Relaxed crystal structures

Ag8Hg4Sn3MoTe8Se8 (C2), relaxed in r2SCAN+rVV10:
{"group": "C2", "cell": {"a": 12.345, "b": 12.427, "c": 12.44, "beta": 91.1}, "sites": [["Mo", "2a", 0, 0.0323, 0], ["Sn", "2a", 0, 0.5284, 0], ["Sn", "4c", 0.2498, 0.2778, 0.5018], ["Hg", "4c", 0.2558, 0.2788, -0.0021], ["Hg", "2b", 0, 0.5258, 0.5], ["Hg", "2b", 0, 0.0278, 0.5], ["Ag", "4c", 0.2254, 0.0045, 0.2451], ["Ag", "4c", 0.2331, 0.4973, 0.2466], ["Ag", "4c", 0.4873, 0.2526, 0.7501], ["Ag", "4c", 0.9799, 0.2496, 0.7537], ["Te", "4c", 0.1143, 0.3955, 0.8626], ["Te", "4c", 0.1063, 0.9018, 0.8714], ["Te", "4c", 0.3633, 0.6433, 0.361], ["Te", "4c", 0.3608, 0.1423, 0.3635], ["Se", "4c", 0.1259, 0.1349, 0.109], ["Se", "4c", 0.1286, 0.6365, 0.1224], ["Se", "4c", 0.3816, 0.3863, 0.6207], ["Se", "4c", 0.38, 0.8846, 0.6212]]}

Ag8Hg3Sn4TcTe8Se8 (C2), relaxed in r2SCAN+rVV10:
{"group": "C2", "cell": {"a": 12.349, "b": 12.406, "c": 12.573, "beta": 90.87}, "sites": [["Tc", "2b", 0, 0.0083, 0.5], ["Sn", "2a", 0, 0.0271, 0], ["Sn", "2a", 0, 0.5258, 0], ["Sn", "4c", 0.2476, 0.2752, 0.4984], ["Hg", "4c", 0.2506, 0.2748, 0.0011], ["Hg", "2b", 0, 0.5233, 0.5], ["Ag", "4c", 0.2314, 0.0034, 0.2492], ["Ag", "4c", 0.2348, 0.5083, 0.251], ["Ag", "4c", 0.4795, 0.2544, 0.7491], ["Ag", "4c", 0.9825, 0.252, 0.7474], ["Te", "4c", 0.115, 0.3918, 0.8633], ["Te", "4c", 0.1141, 0.8942, 0.8633], ["Te", "4c", 0.3726, 0.6375, 0.3728], ["Te", "4c", 0.3657, 0.1437, 0.3632], ["Se", "4c", 0.1284, 0.1365, 0.1202], ["Se", "4c", 0.1293, 0.6363, 0.1194], ["Se", "4c", 0.3794, 0.3884, 0.616], ["Se", "4c", 0.3781, 0.8881, 0.6218]]}

Ag8Hg3HfSn3TcTe8Se8 (C2), relaxed in r2SCAN+rVV10:
{"group": "C2", "cell": {"a": 12.332, "b": 12.387, "c": 12.498, "beta": 91.33}, "sites": [["Tc", "2b", 0, 0.0045, 0.5], ["Sn", "2a", 0, 0.0327, 0], ["Hf", "2a", 0, 0.5316, 0], ["Sn", "4c", 0.2491, 0.2751, 0.4964], ["Hg", "4c", 0.2366, 0.294, 0.0143], ["Hg", "2b", 0, 0.5233, 0.5], ["Ag", "4c", 0.2292, 0.0007, 0.2515], ["Ag", "4c", 0.22, 0.51, 0.2425], ["Ag", "4c", 0.4775, 0.2453, 0.7589], ["Ag", "4c", 0.9914, 0.243, 0.7395], ["Te", "4c", 0.1089, 0.3974, 0.8614], ["Te", "4c", 0.1109, 0.9014, 0.8584], ["Te", "4c", 0.3629, 0.6301, 0.3762], ["Te", "4c", 0.3667, 0.1436, 0.3599], ["Se", "4c", 0.1277, 0.14, 0.1245], ["Se", "4c", 0.1357, 0.6435, 0.1014], ["Se", "4c", 0.3824, 0.3824, 0.6189], ["Se", "4c", 0.381, 0.8862, 0.6233]]}

Ag7Hg4AlSn3TcTe8Se8 (P1), relaxed in r2SCAN+rVV10:
{"group": "P1", "cell": {"a": 8.71, "b": 8.727, "c": 12.52, "alpha": 90.78, "beta": 90.73, "gamma": 90.31}, "sites": [["Tc", "1a", 0.2112, 0.2288, 0.2436], ["Al", "1a", 0.9698, 0.032, 0.0014], ["Sn", "1a", 0.4689, 0.5302, 0.0011], ["Sn", "1a", 0.9701, 0.5237, 0.4976], ["Sn", "1a", 0.4716, 0.0307, 0.4988], ["Hg", "1a", 0.9742, 0.5507, -0.0055], ["Hg", "1a", 0.4775, 0.0198, -0.0131], ["Hg", "1a", 0.4764, 0.526, 0.5017], ["Hg", "1a", 0.9512, 0.0245, 0.5102], ["Ag", "1a", 0.7691, 0.7722, 0.7576], ["Ag", "1a", 0.7334, 0.7201, 0.2474], ["Ag", "1a", 0.2807, 0.2589, 0.7586], ["Ag", "1a", 0.2323, 0.7393, 0.7518], ["Ag", "1a", 0.2599, 0.7815, 0.2448], ["Ag", "1a", 0.7414, 0.2259, 0.7479], ["Ag", "1a", 0.7739, 0.2601, 0.2432], ["Te", "1a", 0.7157, 0.5024, 0.8633], ["Te", "1a", 0.4856, 0.276, 0.1365], ["Te", "1a", 0.2048, 0.006, 0.8719], ["Te", "1a", 0.9871, 0.7987, 0.1318], ["Te", "1a", 0.7164, 0.0002, 0.3597], ["Te", "1a", 1.0059, 0.2813, 0.6378], ["Te", "1a", 0.2225, 0.5095, 0.3589], ["Te", "1a", 0.4947, 0.7824, 0.6354], ["Se", "1a", 0.9931, 0.2648, 0.106], ["Se", "1a", 0.7483, 0.0102, 0.8878], ["Se", "1a", 0.4949, 0.7678, 0.1204], ["Se", "1a", 0.2331, 0.5055, 0.8783], ["Se", "1a", 0.9935, 0.7618, 0.6195], ["Se", "1a", 0.2246, 0.0137, 0.3814], ["Se", "1a", 0.4999, 0.2671, 0.6209], ["Se", "1a", 0.7325, 0.4941, 0.3774]]}

Ag8Hg3RhSn4Te8Se8 (C2), relaxed in r2SCAN+rVV10:
{"group": "C2", "cell": {"a": 12.42, "b": 12.482, "c": 12.279, "beta": 90.63}, "sites": [["Rh", "2b", 0, 0.005, 0.5], ["Sn", "2a", 0, 0.0251, 0], ["Sn", "2a", 0, 0.5233, 0], ["Sn", "4c", 0.2459, 0.2752, 0.4963], ["Hg", "4c", 0.2521, 0.2668, 0.0068], ["Hg", "2b", 0, 0.5207, 0.5], ["Ag", "4c", 0.2305, 0.0022, 0.2543], ["Ag", "4c", 0.2416, 0.5192, 0.2558], ["Ag", "4c", 0.475, 0.2637, 0.7422], ["Ag", "4c", 0.9904, 0.2552, 0.745], ["Te", "4c", 0.1221, 0.3889, 0.8647], ["Te", "4c", 0.1153, 0.8945, 0.8607], ["Te", "4c", 0.3839, 0.6312, 0.3871], ["Te", "4c", 0.3679, 0.1444, 0.3608], ["Se", "4c", 0.1243, 0.1348, 0.1257], ["Se", "4c", 0.1268, 0.6379, 0.1231], ["Se", "4c", 0.3809, 0.3949, 0.6044], ["Se", "4c", 0.3766, 0.8904, 0.6267]]}

Ag7Hg4AlSn3MoTe8Se8 (P1), relaxed in r2SCAN+rVV10:
{"group": "P1", "cell": {"a": 8.623, "b": 8.581, "c": 12.654, "alpha": 92.14, "beta": 91.03, "gamma": 93.63}, "sites": [["Mo", "1a", 0.1679, 0.1614, 0.2285], ["Al", "1a", 0.9575, 0.062, -0.0127], ["Sn", "1a", 0.4865, 0.523, 0.0098], ["Sn", "1a", 0.9627, 0.5154, 0.4914], ["Sn", "1a", 0.4845, 0.0335, 0.5021], ["Hg", "1a", 1.0256, 0.605, 1.0036], ["Hg", "1a", 0.4639, 0.0232, 0.9864], ["Hg", "1a", 0.462, 0.5213, 0.4785], ["Hg", "1a", 0.9731, 0.0178, 0.5139], ["Ag", "1a", 0.7646, 0.7665, 0.7474], ["Ag", "1a", 0.7385, 0.7339, 0.2462], ["Ag", "1a", 0.2802, 0.2587, 0.7457], ["Ag", "1a", 0.2403, 0.7328, 0.7522], ["Ag", "1a", 0.2647, 0.7404, 0.2494], ["Ag", "1a", 0.734, 0.2468, 0.76], ["Ag", "1a", 0.7719, 0.2552, 0.2304], ["Te", "1a", 0.747, 0.5219, 0.883], ["Te", "1a", 0.4635, 0.2659, 0.1461], ["Te", "1a", 0.1935, 0.0104, 0.8635], ["Te", "1a", 0.9972, 0.8646, 0.1419], ["Te", "1a", 0.7302, 0.0128, 0.3654], ["Te", "1a", -0.0032, 0.2885, 0.6397], ["Te", "1a", 0.2011, 0.46, 0.344], ["Te", "1a", 0.4935, 0.7722, 0.6256], ["Se", "1a", 0.9912, 0.2958, 0.0966], ["Se", "1a", 0.73, 0.01, 0.8811], ["Se", "1a", 0.4954, 0.7746, 0.1225], ["Se", "1a", 0.2512, 0.5057, 0.882], ["Se", "1a", 0.9995, 0.7557, 0.6187], ["Se", "1a", 0.2345, -0.0125, 0.3852], ["Se", "1a", 0.5077, 0.2835, 0.6184], ["Se", "1a", 0.7261, 0.4975, 0.3654]]}

LiAg7Hg3Sn4TcTe8Se8 (P1), relaxed in r2SCAN+rVV10:
{"group": "P1", "cell": {"a": 8.762, "b": 8.759, "c": 12.488, "alpha": 90.7, "beta": 90.56, "gamma": 90.12}, "sites": [["Tc", "1a", 0.2141, 0.2426, 0.252], ["Li", "1a", 0.4969, 0.5067, 0.4983], ["Sn", "1a", 0.9735, 0.0293, -0.0007], ["Sn", "1a", 0.4712, 0.5303, 0.0016], ["Sn", "1a", 0.9701, 0.5236, 0.4962], ["Sn", "1a", 0.4754, 0.031, 0.5047], ["Hg", "1a", 0.9751, 0.5528, 0.9888], ["Hg", "1a", 0.4724, 0.0232, 0.9985], ["Hg", "1a", 0.9602, 0.0194, 0.5098], ["Ag", "1a", 0.7505, 0.7691, 0.7464], ["Ag", "1a", 0.7303, 0.7309, 0.252], ["Ag", "1a", 0.2722, 0.2647, 0.7494], ["Ag", "1a", 0.2366, 0.729, 0.7443], ["Ag", "1a", 0.2671, 0.776, 0.2565], ["Ag", "1a", 0.7261, 0.2257, 0.7444], ["Ag", "1a", 0.7748, 0.2734, 0.2523], ["Te", "1a", 0.7175, 0.5025, 0.8629], ["Te", "1a", 0.4881, 0.2782, 0.1401], ["Te", "1a", 0.22, 0.0024, 0.8615], ["Te", "1a", 0.9941, 0.786, 0.1399], ["Te", "1a", 0.7192, 0.0089, 0.3625], ["Te", "1a", 0.9947, 0.2806, 0.638], ["Te", "1a", 0.2309, 0.5106, 0.3709], ["Te", "1a", 0.4889, 0.7701, 0.6227], ["Se", "1a", 0.9956, 0.2766, 0.1147], ["Se", "1a", 0.7334, 0.0045, 0.8811], ["Se", "1a", 0.4936, 0.767, 0.1226], ["Se", "1a", 0.2358, 0.5041, 0.8789], ["Se", "1a", 0.9901, 0.759, 0.6216], ["Se", "1a", 0.2314, 0.0187, 0.3822], ["Se", "1a", 0.4946, 0.274, 0.6162], ["Se", "1a", 0.7306, 0.5052, 0.3818]]}

Ag7Hg4AlSn3TcTe8Se8 (P1), relaxed in r2SCAN+rVV10:
{"group": "P1", "cell": {"a": 8.53, "b": 8.549, "c": 12.618, "alpha": 92.17, "beta": 90.6, "gamma": 94.53}, "sites": [["Tc", "1a", 0.169, 0.1825, 0.2322], ["Al", "1a", 0.9569, 0.0719, -0.0164], ["Sn", "1a", 0.4702, 0.515, 0.0129], ["Sn", "1a", 0.9601, 0.5058, 0.4838], ["Sn", "1a", 0.4747, 0.0472, 0.5058], ["Hg", "1a", 1.0077, 0.6105, 1.0222], ["Hg", "1a", 0.4585, 0.0195, 0.9782], ["Hg", "1a", 0.4516, 0.5333, 0.4802], ["Hg", "1a", 0.9628, 0.0095, 0.5105], ["Ag", "1a", 0.7738, 0.7569, 0.7459], ["Ag", "1a", 0.7547, 0.7286, 0.2343], ["Ag", "1a", 0.2933, 0.2737, 0.7472], ["Ag", "1a", 0.2435, 0.7274, 0.7558], ["Ag", "1a", 0.2713, 0.7534, 0.2493], ["Ag", "1a", 0.7479, 0.25, 0.7601], ["Ag", "1a", 0.7715, 0.248, 0.238], ["Te", "1a", 0.7393, 0.5182, 0.8887], ["Te", "1a", 0.4468, 0.2461, 0.1486], ["Te", "1a", 0.1882, 0.0153, 0.8546], ["Te", "1a", 1.0106, 0.893, 0.144], ["Te", "1a", 0.7166, 0.0007, 0.3649], ["Te", "1a", 0.0074, 0.2835, 0.6334], ["Te", "1a", 0.2058, 0.4637, 0.3346], ["Te", "1a", 0.4966, 0.7821, 0.628], ["Se", "1a", 0.9916, 0.3018, 0.1027], ["Se", "1a", 0.7304, 0.0072, 0.8768], ["Se", "1a", 0.502, 0.7749, 0.1182], ["Se", "1a", 0.231, 0.5053, 0.8883], ["Se", "1a", 1.0069, 0.7475, 0.6109], ["Se", "1a", 0.2311, 0.0082, 0.3768], ["Se", "1a", 0.523, 0.3009, 0.619], ["Se", "1a", 0.7202, 0.5001, 0.3607]]}
